Relaxed point defects in Mg3N2 (Ia-3)

Each is one defect in a periodic cell, named by the atoms that it adds and removes. Nearby atoms may have rearranged, and its site needn't be the most stable one. Unless it was free, the lattice is the bulk crystal's, which may come from another functional.

Fe in place of one Mg atom (FeMg47N32, atomic moments summing to 3.7 μB), loosely relaxed in r2SCAN:
80
Lattice="0 0 -9.9319 0 9.9319 0 9.9319 0 0" pbc="T T T"
N 4.972 9.928 -9.931
Mg 3.587 1.316 -8.965
Mg 6.349 3.654 -8.97
Mg 1.392 6.281 -8.964
Mg 8.557 8.615 -8.963
Mg 6.285 0.97 -8.554
Mg 8.977 1.383 -8.621
Mg 0.977 3.58 -8.614
Mg 3.656 3.996 -8.554
Mg 8.619 5.936 -8.557
Mg 5.938 6.349 -8.62
Mg 4.001 8.552 -8.618
Mg 1.32 8.97 -8.55
N 4.975 2.485 -7.77
N 0.005 7.451 -7.762
N 2.175 4.966 -7.454
N 7.141 4.97 -7.457
N 2.794 0.004 -7.449
N 7.769 0.002 -7.448
N -0.001 2.486 -7.138
N 4.97 7.453 -7.141
Mg 8.617 4.006 -6.363
Mg 3.653 5.936 -6.352
Mg 1.34 1.002 -6.321
Mg 4.016 1.377 -6.289
Mg 5.934 3.59 -6.284
Mg 0.971 6.342 -6.287
Mg 8.95 8.541 -6.287
Mg 6.282 8.97 -6.346
Mg 8.548 1.332 -5.941
Mg 1.374 3.644 -5.912
Mg 6.349 6.284 -5.942
Mg 3.585 8.623 -5.939
N 0.001 0.01 -4.957
N 2.521 2.186 -4.998
N 7.445 2.795 -4.971
N 4.971 4.974 -4.97
N 9.931 4.976 -4.974
N 2.481 7.145 -4.97
N 7.453 7.763 -4.966
N 4.962 9.929 -4.967
Mg 6.322 1.315 -4
Mg 3.588 3.657 -4.002
Mg 8.553 6.276 -4.001
Mg 1.4 8.626 -3.979
Mg 8.985 3.579 -3.683
Mg 4 6.35 -3.655
Mg 5.931 8.559 -3.652
Mg 3.574 0.996 -3.603
Fe 0.738 1.337 -3.636
Mg 6.287 3.996 -3.59
Mg 1.316 5.945 -3.588
Mg 8.613 8.951 -3.568
N 4.962 2.486 -2.796
N 0.002 7.452 -2.795
N 7.138 0.001 -2.483
N 2.794 4.972 -2.487
N 7.768 4.961 -2.486
N 2.187 9.911 -2.476
N 0.003 2.47 -2.186
N 4.972 7.447 -2.175
Mg 8.617 0.948 -1.371
Mg 1.33 4.006 -1.378
Mg 6.283 5.936 -1.388
Mg 3.665 8.963 -1.389
Mg 5.931 1.378 -1.322
Mg 4.003 3.586 -1.32
Mg 8.969 6.345 -1.321
Mg 0.976 8.549 -1.311
Mg 1.404 1.3 -1.003
Mg 8.536 3.659 -0.975
Mg 3.592 6.284 -0.971
Mg 6.353 8.614 -0.973
N 0.005 0 -0.003
N 7.456 2.172 -0.004
N 2.482 2.791 -0.012
N 0.003 4.96 -0.007
N 4.97 4.968 -0.005
N 7.457 7.136 -0.005
N 2.491 7.759 0

Fe in place of one Mg atom (FeMg47N32, charge +2, atomic moments summing to 3.7 μB), loosely relaxed in r2SCAN:
80
Lattice="0 0 -9.9319 0 9.9319 0 9.9319 0 0" pbc="T T T"
Mg 3.592 1.327 -8.969
Mg 6.344 3.664 -8.963
Mg 1.392 6.28 -8.966
Mg 8.556 8.619 -8.972
Mg 6.291 0.964 -8.555
Mg 8.98 1.386 -8.621
Mg 0.975 3.582 -8.614
Mg 3.653 4.006 -8.552
Mg 8.615 5.94 -8.556
Mg 5.937 6.358 -8.622
Mg 4.008 8.555 -8.618
Mg 1.321 8.967 -8.555
N 4.968 2.479 -7.759
N 0.011 7.458 -7.768
N 7.132 4.976 -7.458
N 2.789 0.017 -7.44
N 7.784 0.006 -7.433
N 2.168 4.955 -7.443
N 0 2.482 -7.132
N 4.965 7.46 -7.134
Mg 1.305 0.994 -6.395
Mg 8.603 4.019 -6.369
Mg 4.044 1.325 -6.315
Mg 5.932 3.594 -6.281
Mg 3.652 5.929 -6.35
Mg 0.97 6.347 -6.288
Mg 8.935 8.515 -6.305
Mg 6.279 8.969 -6.349
Mg 8.531 1.356 -5.948
Mg 1.33 3.674 -5.93
Mg 6.343 6.287 -5.942
Mg 3.577 8.606 -5.938
N 4.945 0.009 -4.96
N 7.446 2.799 -4.971
N 4.954 4.959 -4.965
N 9.924 4.975 -4.977
N 2.477 7.136 -4.971
N 7.464 7.782 -4.963
N 0.069 0.08 -4.875
N 2.327 2.143 -4.842
Mg 6.348 1.321 -4.003
Mg 3.571 3.678 -3.956
Mg 8.555 6.272 -4.007
Mg 1.391 8.561 -3.989
Fe 0.976 1.301 -3.664
Mg 8.978 3.577 -3.707
Mg 3.993 6.354 -3.657
Mg 5.928 8.558 -3.653
Mg 3.676 0.974 -3.567
Mg 6.282 3.993 -3.592
Mg 1.312 5.92 -3.59
Mg 8.601 8.933 -3.538
N 4.948 2.48 -2.805
N 0.004 7.452 -2.803
N 2.107 0.031 -2.535
N 7.137 0.009 -2.49
N 7.779 4.944 -2.486
N 2.796 4.976 -2.481
N 0.146 2.395 -2.335
N 4.957 7.464 -2.18
Mg 8.607 0.923 -1.372
Mg 1.353 4.024 -1.368
Mg 6.28 5.939 -1.387
Mg 3.655 8.951 -1.37
Mg 5.935 1.385 -1.327
Mg 4.009 3.591 -1.307
Mg 8.966 6.351 -1.327
Mg 0.94 8.528 -1.299
Mg 3.589 6.284 -0.972
Mg 6.347 8.616 -0.975
Mg 1.409 1.304 -0.949
Mg 8.496 3.713 -0.937
N 0.01 0.013 -0.016
N 4.962 0.01 -0.009
N 7.476 2.178 -0.021
N 2.478 2.794 -0.01
N 0.002 4.95 -0.018
N 4.968 4.97 -0.003
N 7.46 7.141 -0.015
N 2.48 7.78 -0.016

Fe in place of one Mg atom (FeMg47N32, charge +4, atomic moments summing to 1.8 μB), loosely relaxed in r2SCAN:
80
Lattice="0 0 -9.9319 0 9.9319 0 9.9319 0 0" pbc="T T T"
Mg 3.596 1.337 -8.973
Mg 1.391 6.278 -8.971
Mg 8.555 8.619 -9.001
Mg 6.331 3.662 -8.949
Mg 6.303 0.96 -8.565
Mg 8.986 1.391 -8.62
Mg 0.974 3.577 -8.609
Mg 8.607 5.936 -8.567
Mg 5.937 6.357 -8.625
Mg 4.013 8.557 -8.614
Mg 3.652 4.012 -8.548
Mg 1.321 8.97 -8.545
N 4.974 2.476 -7.77
N 0.013 7.452 -7.789
N 7.132 4.978 -7.461
N 2.786 0.026 -7.425
N 2.162 4.947 -7.441
N 7.802 9.929 -7.427
N 0.011 2.47 -7.116
N 4.963 7.464 -7.134
Mg 1.309 1.003 -6.41
Mg 4.123 1.276 -6.362
Mg 8.593 4.028 -6.369
Mg 3.652 5.926 -6.357
Mg 8.846 8.414 -6.374
Mg 6.265 8.969 -6.352
Mg 5.926 3.596 -6.28
Mg 0.973 6.35 -6.295
Mg 8.502 1.374 -5.962
Mg 1.304 3.697 -5.93
Mg 6.336 6.282 -5.946
Mg 3.575 8.593 -5.939
N 4.951 0.008 -4.963
N 7.442 2.805 -4.974
N 4.947 4.958 -4.966
N 9.922 4.977 -4.974
N 2.47 7.137 -4.976
N 7.468 7.787 -4.961
N 0.112 0.227 -4.707
N 2.258 2.109 -4.717
Mg 6.378 1.324 -3.999
Mg 8.555 6.267 -4.015
Mg 1.387 8.525 -3.993
Mg 3.595 3.703 -3.928
Mg 8.962 3.574 -3.731
Mg 3.991 6.363 -3.663
Mg 5.924 8.558 -3.656
Mg 3.763 0.973 -3.566
Fe 1.081 1.278 -3.634
Mg 6.283 3.997 -3.598
Mg 1.311 5.912 -3.595
Mg 8.576 8.925 -3.51
N 4.954 2.487 -2.808
N 0.006 7.47 -2.81
N 2.078 0.115 -2.61
N 7.126 0.011 -2.488
N 0.196 2.256 -2.478
N 7.793 4.931 -2.489
N 2.795 4.983 -2.482
N 4.95 7.472 -2.188
Mg 8.58 0.901 -1.361
Mg 6.274 5.943 -1.393
Mg 3.688 8.937 -1.351
Mg 5.929 1.39 -1.326
Mg 4.019 3.594 -1.303
Mg 1.385 4.068 -1.339
Mg 8.961 6.349 -1.338
Mg 0.895 8.499 -1.269
Mg 3.595 6.287 -0.976
Mg 6.349 8.615 -0.978
Mg 1.409 1.302 -0.901
Mg 8.411 3.768 -0.877
N 0.015 0.023 -0.028
N 4.956 0.015 -0.012
N 7.481 2.171 -0.022
N 2.468 2.795 -0.02
N 0 4.936 -0.031
N 4.966 4.969 -0.006
N 7.464 7.139 -0.029
N 2.469 7.805 -0.038

Fe in place of one Mg atom (FeMg47N32, charge -2, atomic moments summing to 2.6 μB), relaxed in r2SCAN:
80
Lattice="0 0 -9.9319 0 9.9319 0 9.9319 0 0" pbc="T T T"
N 2.493 7.751 -9.922
N 0.012 9.928 -9.915
N 4.969 9.922 -9.916
Mg 3.586 1.31 -8.974
Mg 6.356 3.648 -8.981
Mg 1.387 6.285 -8.966
Mg 8.563 8.62 -8.964
Mg 6.297 0.967 -8.568
Mg 8.98 1.377 -8.622
Mg 0.983 3.585 -8.618
Mg 3.659 3.996 -8.558
Mg 8.624 5.935 -8.564
Mg 5.941 6.345 -8.622
Mg 3.997 8.552 -8.613
Mg 1.32 8.98 -8.544
N 4.996 2.487 -7.796
N -0.001 7.448 -7.759
N 2.184 4.983 -7.463
N 7.147 4.975 -7.461
N 2.8 0.001 -7.449
N 7.764 9.931 -7.442
N 0.005 2.496 -7.149
N 4.977 7.451 -7.145
Mg 8.617 4.002 -6.358
Mg 4.055 1.381 -6.316
Mg 5.927 3.599 -6.291
Mg 3.658 5.941 -6.344
Mg 0.979 6.355 -6.285
Mg 8.958 8.544 -6.275
Mg 6.285 8.973 -6.334
Mg 1.383 1.024 -6.249
Mg 8.587 1.336 -5.913
Mg 1.385 3.655 -5.917
Mg 6.357 6.292 -5.933
Mg 3.587 8.629 -5.935
N 2.647 2.27 -5.119
N 7.419 2.798 -4.986
N 0 4.992 -4.986
N 4.992 4.999 -4.967
N 2.492 7.144 -4.966
N 7.452 7.769 -4.956
N 0.028 9.885 -5.012
N 4.955 9.923 -4.975
Mg 6.293 1.313 -3.999
Mg 3.619 3.677 -4.029
Mg 8.561 6.285 -3.996
Mg 1.406 8.641 -3.972
Mg 9.019 3.551 -3.704
Mg 4.003 6.353 -3.65
Mg 3.491 1.033 -3.642
Mg 6.305 3.997 -3.6
Mg 1.32 5.946 -3.597
Mg 5.918 8.56 -3.645
Fe 0.353 1.201 -3.529
Mg 8.619 8.991 -3.539
N 4.959 2.501 -2.792
N 0.008 7.429 -2.785
N 2.792 4.976 -2.488
N 7.773 4.959 -2.489
N 2.223 9.884 -2.458
N 7.059 9.911 -2.466
N 4.975 7.426 -2.165
N 0.012 2.508 -2.132
Mg 8.615 0.92 -1.403
Mg 1.331 4.003 -1.374
Mg 6.291 5.924 -1.383
Mg 3.674 8.956 -1.379
Mg 5.916 1.367 -1.322
Mg 4.002 3.593 -1.326
Mg 8.974 6.336 -1.317
Mg 0.975 8.567 -1.318
Mg 1.411 1.304 -1.035
Mg 8.551 3.64 -0.98
Mg 3.592 6.279 -0.964
Mg 6.339 8.609 -0.959
N 7.453 2.164 -0.012
N 2.493 2.793 -0.011
N 0.005 4.963 -0.002
N 4.975 4.966 -0.004
N 7.458 7.136 -0.003

Fe in place of one Mg atom (FeMg47N32, charge -1, atomic moments summing to 3 μB), loosely relaxed in r2SCAN:
80
Lattice="0 0 -9.9319 0 9.9319 0 9.9319 0 0" pbc="T T T"
N 0.01 -0.001 -9.918
N 2.489 7.748 -9.928
N 4.968 9.923 -9.92
Mg 3.588 1.31 -8.966
Mg 6.352 3.649 -8.971
Mg 1.383 6.287 -8.959
Mg 8.563 8.621 -8.958
Mg 6.294 0.974 -8.565
Mg 8.976 1.377 -8.622
Mg 0.986 3.587 -8.617
Mg 3.662 3.992 -8.554
Mg 8.628 5.938 -8.559
Mg 5.946 6.343 -8.623
Mg 3.991 8.555 -8.618
Mg 1.315 8.977 -8.538
N 4.996 2.487 -7.79
N 9.93 7.448 -7.752
N 2.188 4.984 -7.464
N 7.154 4.973 -7.458
N 2.799 0.002 -7.45
N 7.759 9.929 -7.444
N 0.006 2.493 -7.152
N 4.977 7.449 -7.155
Mg 8.625 3.993 -6.358
Mg 1.377 1.028 -6.257
Mg 4.052 1.382 -6.314
Mg 5.932 3.597 -6.288
Mg 3.663 5.945 -6.348
Mg 0.983 6.351 -6.286
Mg 8.954 8.542 -6.275
Mg 6.28 8.968 -6.338
Mg 8.589 1.327 -5.925
Mg 1.388 3.655 -5.921
Mg 6.356 6.29 -5.941
Mg 3.59 8.628 -5.946
N 2.644 2.271 -5.116
N 7.43 2.785 -4.981
N 4.995 4.997 -4.966
N 9.931 4.991 -4.985
N 2.493 7.148 -4.968
N 7.452 7.761 -4.959
N 0.028 9.88 -5.007
N 4.956 9.923 -4.975
Mg 6.293 1.311 -3.992
Mg 3.621 3.675 -4.024
Mg 8.56 6.283 -3.99
Mg 1.402 8.628 -3.975
Mg 9.019 3.554 -3.7
Mg 4.001 6.351 -3.652
Mg 3.498 1.041 -3.641
Mg 6.305 3.989 -3.594
Mg 1.318 5.944 -3.593
Mg 5.92 8.561 -3.649
Fe 0.405 1.2 -3.513
Mg 8.619 8.984 -3.542
N 4.96 2.5 -2.786
N 0.008 7.431 -2.781
N 2.791 4.974 -2.488
N 7.769 4.96 -2.486
N 2.201 9.897 -2.47
N 7.069 9.913 -2.468
N 4.974 7.431 -2.172
N 0.006 2.509 -2.134
Mg 8.611 0.931 -1.401
Mg 1.329 4 -1.378
Mg 6.287 5.931 -1.388
Mg 3.668 8.958 -1.39
Mg 5.917 1.367 -1.322
Mg 3.998 3.595 -1.326
Mg 8.971 6.335 -1.316
Mg 0.97 8.569 -1.317
Mg 1.402 1.309 -1.021
Mg 8.552 3.643 -0.984
Mg 3.593 6.284 -0.975
Mg 6.335 8.611 -0.968
N 7.452 2.173 -0.01
N 2.493 2.79 -0.007
N 0.005 4.963 -0.001
N 4.974 4.968 -0.004
N 7.457 7.142 -0.003

Fe in place of one Mg atom (FeMg47N32, charge +1, atomic moments summing to 4.5 μB), loosely relaxed in r2SCAN:
80
Lattice="0 0 -9.9319 0 9.9319 0 9.9319 0 0" pbc="T T T"
Mg 3.586 1.322 -8.963
Mg 6.347 3.658 -8.969
Mg 1.387 6.28 -8.967
Mg 8.552 8.617 -8.965
Mg 6.284 0.972 -8.552
Mg 8.969 1.385 -8.621
Mg 0.975 3.582 -8.617
Mg 3.656 4.002 -8.552
Mg 8.615 5.937 -8.56
Mg 5.935 6.354 -8.623
Mg 4.003 8.555 -8.621
Mg 1.315 8.967 -8.554
N 4.961 2.481 -7.757
N 0.006 7.456 -7.76
N 7.136 4.973 -7.459
N 2.787 0.007 -7.443
N 7.774 0.006 -7.44
N 2.172 4.959 -7.447
N 0.003 2.481 -7.132
N 4.965 7.458 -7.139
Mg 1.307 0.98 -6.366
Mg 8.61 4.011 -6.363
Mg 3.653 5.933 -6.353
Mg 4.01 1.358 -6.291
Mg 5.934 3.591 -6.286
Mg 0.966 6.341 -6.287
Mg 8.947 8.54 -6.285
Mg 6.28 8.97 -6.349
Mg 8.54 1.339 -5.936
Mg 1.355 3.659 -5.929
Mg 6.345 6.284 -5.942
Mg 3.583 8.615 -5.939
N 4.959 0.007 -4.964
N 7.446 2.8 -4.973
N 4.959 4.962 -4.968
N 9.931 4.965 -4.969
N 2.478 7.141 -4.973
N 7.456 7.769 -4.967
N 0.024 0.056 -4.904
N 2.416 2.149 -4.898
Mg 6.356 1.317 -4
Mg 3.582 3.665 -3.976
Mg 8.552 6.273 -4.004
Mg 1.381 8.589 -4.002
Mg 8.975 3.567 -3.686
Mg 3.994 6.351 -3.658
Mg 5.935 8.554 -3.654
Mg 3.68 0.974 -3.579
Fe 0.998 1.34 -3.645
Mg 6.286 3.997 -3.592
Mg 1.314 5.932 -3.588
Mg 8.606 8.952 -3.562
N 4.962 2.481 -2.802
N 0.003 7.456 -2.801
N 2.14 0.033 -2.521
N 7.136 0.003 -2.485
N 2.795 4.968 -2.486
N 7.771 4.956 -2.488
N 0.051 2.425 -2.249
N 4.958 7.46 -2.181
Mg 8.611 0.946 -1.381
Mg 1.337 4.01 -1.379
Mg 6.279 5.939 -1.389
Mg 3.654 8.959 -1.38
Mg 5.937 1.384 -1.321
Mg 4.008 3.587 -1.313
Mg 8.963 6.345 -1.324
Mg 0.946 8.537 -1.304
Mg 1.389 1.311 -0.952
Mg 8.53 3.667 -0.975
Mg 3.589 6.284 -0.976
Mg 6.346 8.617 -0.975
N 0.004 0.005 -0.011
N 4.96 0.007 -0.008
N 7.462 2.175 -0.01
N 2.482 2.793 -0.011
N 0.001 4.953 -0.014
N 4.965 4.969 -0.005
N 7.454 7.14 -0.01
N 2.479 7.774 -0.016

Fe in place of one Mg atom (FeMg47N32, charge +3, atomic moments summing to 2.8 μB), loosely relaxed in r2SCAN:
80
Lattice="0 0 -9.9319 0 9.9319 0 9.9319 0 0" pbc="T T T"
Mg 3.596 1.331 -8.968
Mg 6.334 3.66 -8.951
Mg 1.389 6.276 -8.967
Mg 8.552 8.618 -8.979
Mg 6.294 0.964 -8.559
Mg 8.975 1.39 -8.62
Mg 0.975 3.581 -8.613
Mg 3.652 4.008 -8.551
Mg 8.61 5.938 -8.56
Mg 5.936 6.358 -8.624
Mg 4.011 8.557 -8.617
Mg 1.317 8.963 -8.55
N 4.967 2.476 -7.759
N 0.011 7.451 -7.774
N 7.13 4.978 -7.459
N 2.787 0.014 -7.441
N 7.786 0.004 -7.432
N 2.167 4.949 -7.438
N 0 2.483 -7.131
N 4.962 7.46 -7.134
Mg 1.3 0.994 -6.423
Mg 8.597 4.026 -6.369
Mg 3.652 5.928 -6.351
Mg 6.272 8.969 -6.353
Mg 4.07 1.297 -6.335
Mg 5.93 3.591 -6.279
Mg 0.97 6.344 -6.288
Mg 8.901 8.485 -6.338
Mg 8.521 1.365 -5.96
Mg 1.31 3.677 -5.934
Mg 6.342 6.286 -5.944
Mg 3.575 8.599 -5.942
N 4.947 0.005 -4.96
N 7.446 2.802 -4.972
N 4.949 4.955 -4.965
N 9.927 4.97 -4.967
N 2.473 7.142 -4.969
N 7.471 7.79 -4.965
N 0.095 0.167 -4.827
N 2.293 2.088 -4.81
Mg 6.365 1.321 -4.005
Mg 8.559 6.273 -4.014
Mg 1.39 8.56 -3.997
Mg 3.581 3.684 -3.941
Fe 1.044 1.294 -3.652
Mg 8.974 3.562 -3.717
Mg 3.993 6.357 -3.662
Mg 5.93 8.558 -3.654
Mg 3.726 0.968 -3.564
Mg 6.284 3.992 -3.596
Mg 1.313 5.924 -3.589
Mg 8.594 8.945 -3.532
N 4.949 2.481 -2.81
N 0.008 7.474 -2.81
N 7.133 0.012 -2.489
N 2.089 0.104 -2.549
N 7.792 4.935 -2.487
N 2.794 4.975 -2.483
N 0.185 2.3 -2.392
N 4.95 7.471 -2.185
Mg 8.596 0.914 -1.363
Mg 1.372 4.037 -1.352
Mg 6.279 5.942 -1.389
Mg 3.669 8.95 -1.35
Mg 5.932 1.389 -1.328
Mg 4.017 3.591 -1.304
Mg 8.968 6.354 -1.334
Mg 0.911 8.521 -1.279
Mg 3.591 6.285 -0.975
Mg 6.349 8.617 -0.977
Mg 1.402 1.304 -0.899
Mg 8.448 3.743 -0.897
N 0.005 0.014 -0.014
N 4.961 0.013 -0.011
N 7.473 2.176 -0.022
N 2.477 2.796 -0.01
N 0.002 4.942 -0.029
N 4.969 4.969 -0.007
N 7.463 7.139 -0.023
N 2.471 7.789 -0.029

Fe in place of one Mg atom (FeMg47N32, charge +4, atomic moments summing to 1.9 μB), loosely relaxed in HSE06:
80
Lattice="0 0 -9.9319 0 9.9319 0 9.9319 0 0" pbc="T T T"
Mg 3.597 1.337 -8.974
Mg 1.388 6.278 -8.97
Mg 8.559 8.62 -9.004
Mg 6.326 3.66 -8.943
Mg 6.304 0.962 -8.569
Mg 8.984 1.391 -8.621
Mg 0.973 3.579 -8.61
Mg 8.609 5.937 -8.572
Mg 5.939 6.359 -8.626
Mg 4.01 8.561 -8.611
Mg 3.652 4.012 -8.547
Mg 1.322 8.97 -8.546
N 4.972 2.475 -7.764
N 0.014 7.452 -7.786
N 7.133 4.981 -7.46
N 2.785 0.03 -7.423
N 2.164 4.945 -7.439
N 7.799 9.926 -7.427
N 0.011 2.473 -7.119
N 4.961 7.464 -7.137
Mg 1.309 1.009 -6.414
Mg 4.128 1.271 -6.362
Mg 8.59 4.03 -6.371
Mg 3.65 5.928 -6.353
Mg 8.834 8.404 -6.381
Mg 5.925 3.598 -6.278
Mg 0.974 6.35 -6.294
Mg 6.262 8.969 -6.348
Mg 8.503 1.375 -5.968
Mg 1.299 3.7 -5.93
Mg 6.33 6.282 -5.943
Mg 3.575 8.592 -5.937
N 4.953 0.011 -4.961
N 7.442 2.802 -4.978
N 4.942 4.957 -4.964
N 9.919 4.979 -4.977
N 2.467 7.141 -4.973
N 7.468 7.787 -4.96
N 0.118 0.236 -4.702
N 2.251 2.114 -4.712
Mg 6.382 1.325 -3.996
Mg 8.554 6.267 -4.016
Mg 1.382 8.524 -3.992
Mg 3.597 3.702 -3.922
Mg 8.959 3.576 -3.735
Mg 3.988 6.363 -3.661
Mg 5.925 8.56 -3.656
Mg 3.767 0.976 -3.568
Fe 1.085 1.276 -3.638
Mg 6.283 3.995 -3.6
Mg 1.31 5.909 -3.596
Mg 8.579 8.924 -3.509
N 4.957 2.485 -2.803
N 0.005 7.467 -2.81
N 2.075 0.122 -2.617
N 7.131 0.009 -2.486
N 0.203 2.252 -2.494
N 7.793 4.929 -2.491
N 2.792 4.979 -2.479
N 4.951 7.472 -2.189
Mg 8.582 0.907 -1.359
Mg 6.275 5.941 -1.394
Mg 5.932 1.39 -1.325
Mg 4.021 3.592 -1.299
Mg 1.386 4.064 -1.336
Mg 8.962 6.345 -1.34
Mg 0.893 8.497 -1.268
Mg 3.693 8.931 -1.344
Mg 3.594 6.284 -0.978
Mg 6.35 8.617 -0.978
Mg 1.407 1.303 -0.899
Mg 8.417 3.765 -0.883
N 0.017 0.025 -0.028
N 4.956 0.016 -0.012
N 7.482 2.177 -0.022
N 2.468 2.792 -0.016
N 0 4.932 -0.034
N 4.967 4.97 -0.005
N 7.466 7.142 -0.033
N 2.469 7.803 -0.039

Fe in place of one Mg atom (FeMg47N32, charge +3, atomic moments summing to 2.8 μB), relaxed in HSE06:
80
Lattice="0 0 -9.9319 0 9.9319 0 9.9319 0 0" pbc="T T T"
Mg 3.598 1.33 -8.968
Mg 1.385 6.28 -8.966
Mg 8.555 8.621 -8.98
Mg 6.328 3.659 -8.944
Mg 6.295 0.966 -8.562
Mg 8.971 1.391 -8.62
Mg 0.973 3.585 -8.614
Mg 8.613 5.943 -8.563
Mg 5.94 6.356 -8.624
Mg 4.007 8.562 -8.614
Mg 1.321 8.961 -8.551
Mg 3.652 4.007 -8.547
N 4.964 2.474 -7.751
N 0.011 7.455 -7.768
N 7.135 4.978 -7.459
N 2.787 0.018 -7.441
N 7.783 0.004 -7.433
N 2.168 4.949 -7.438
N 0.003 2.485 -7.14
N 4.964 7.459 -7.141
Mg 1.299 0.994 -6.429
Mg 8.595 4.02 -6.369
Mg 4.069 1.295 -6.331
Mg 5.93 3.593 -6.276
Mg 3.652 5.93 -6.349
Mg 0.973 6.346 -6.287
Mg 8.904 8.493 -6.333
Mg 6.272 8.966 -6.349
Mg 8.527 1.363 -5.962
Mg 1.308 3.68 -5.935
Mg 6.338 6.285 -5.944
Mg 3.578 8.596 -5.942
N 4.951 0.008 -4.961
N 7.448 2.796 -4.974
N 4.945 4.953 -4.963
N 9.924 4.972 -4.973
N 2.472 7.145 -4.968
N 7.474 7.786 -4.965
N 0.097 0.163 -4.833
N 2.287 2.092 -4.81
Mg 6.369 1.321 -4.001
Mg 8.558 6.271 -4.015
Mg 1.381 8.555 -4
Mg 3.583 3.683 -3.934
Fe 1.039 1.29 -3.655
Mg 8.969 3.569 -3.721
Mg 3.988 6.354 -3.66
Mg 5.933 8.559 -3.658
Mg 3.73 0.971 -3.568
Mg 6.283 3.988 -3.597
Mg 1.313 5.92 -3.592
Mg 8.597 8.943 -3.533
N 4.951 2.48 -2.802
N 0.005 7.468 -2.807
N 2.086 0.109 -2.553
N 7.14 0.009 -2.487
N 7.791 4.932 -2.487
N 2.787 4.97 -2.48
N 0.187 2.304 -2.399
N 4.952 7.471 -2.189
Mg 8.598 0.921 -1.362
Mg 6.278 5.939 -1.388
Mg 5.937 1.387 -1.326
Mg 4.014 3.59 -1.298
Mg 1.368 4.029 -1.35
Mg 8.967 6.35 -1.333
Mg 0.907 8.524 -1.28
Mg 3.674 8.949 -1.348
Mg 3.59 6.283 -0.979
Mg 6.349 8.62 -0.978
Mg 1.4 1.308 -0.895
Mg 8.458 3.738 -0.904
N 0.007 0.019 -0.01
N 4.96 0.015 -0.012
N 7.473 2.184 -0.023
N 2.477 2.793 -0.002
N 0.002 4.941 -0.031
N 4.967 4.97 -0.004
N 7.463 7.144 -0.027
N 2.471 7.789 -0.035

Fe in place of one Mg atom (FeMg47N32, charge +2, atomic moments summing to 3.7 μB), relaxed in HSE06:
80
Lattice="0 0 -9.9319 0 9.9319 0 9.9319 0 0" pbc="T T T"
Mg 3.591 1.324 -8.969
Mg 6.343 3.662 -8.957
Mg 1.387 6.28 -8.962
Mg 8.557 8.62 -8.969
Mg 6.293 0.964 -8.562
Mg 8.974 1.389 -8.622
Mg 0.975 3.584 -8.616
Mg 3.654 4.005 -8.552
Mg 8.616 5.943 -8.561
Mg 5.941 6.354 -8.623
Mg 4.003 8.557 -8.619
Mg 1.321 8.962 -8.556
N 4.967 2.475 -7.753
N 0.008 7.459 -7.759
N 7.139 4.975 -7.457
N 2.786 0.021 -7.438
N 7.778 0.009 -7.435
N 2.171 4.951 -7.443
N 0.003 2.484 -7.14
N 4.966 7.459 -7.142
Mg 1.299 0.992 -6.4
Mg 8.602 4.015 -6.366
Mg 4.046 1.32 -6.314
Mg 5.935 3.594 -6.279
Mg 3.652 5.932 -6.348
Mg 0.973 6.348 -6.286
Mg 8.94 8.529 -6.299
Mg 6.279 8.966 -6.348
Mg 8.535 1.354 -5.952
Mg 1.327 3.679 -5.932
Mg 6.341 6.287 -5.942
Mg 3.579 8.601 -5.94
N 4.947 0.011 -4.961
N 7.447 2.793 -4.972
N 4.951 4.956 -4.966
N 9.921 4.978 -4.977
N 2.477 7.139 -4.97
N 7.465 7.782 -4.964
N 0.064 0.089 -4.871
N 2.321 2.146 -4.836
Mg 6.352 1.32 -4.001
Mg 3.574 3.677 -3.951
Mg 8.553 6.274 -4.008
Mg 1.388 8.562 -3.988
Fe 0.986 1.293 -3.66
Mg 8.97 3.585 -3.709
Mg 3.99 6.352 -3.656
Mg 5.929 8.558 -3.655
Mg 3.683 0.968 -3.563
Mg 6.279 3.99 -3.594
Mg 1.311 5.924 -3.591
Mg 8.603 8.937 -3.542
N 4.949 2.478 -2.8
N 0 7.453 -2.799
N 2.115 0.031 -2.53
N 7.141 0.007 -2.488
N 7.777 4.944 -2.489
N 2.788 4.973 -2.479
N 0.148 2.401 -2.35
N 4.96 7.463 -2.184
Mg 8.61 0.924 -1.371
Mg 1.351 4.021 -1.362
Mg 6.28 5.938 -1.389
Mg 3.651 8.948 -1.371
Mg 5.935 1.383 -1.327
Mg 4.007 3.59 -1.305
Mg 8.965 6.351 -1.325
Mg 0.942 8.529 -1.297
Mg 3.592 6.282 -0.973
Mg 6.343 8.618 -0.975
Mg 1.408 1.304 -0.946
Mg 8.506 3.709 -0.949
N 0.01 0.017 -0.013
N 4.959 0.012 -0.012
N 7.476 2.185 -0.028
N 2.48 2.789 -0.006
N 0.002 4.947 -0.02
N 4.971 4.967 -0.004
N 7.459 7.147 -0.017
N 2.479 7.772 -0.014
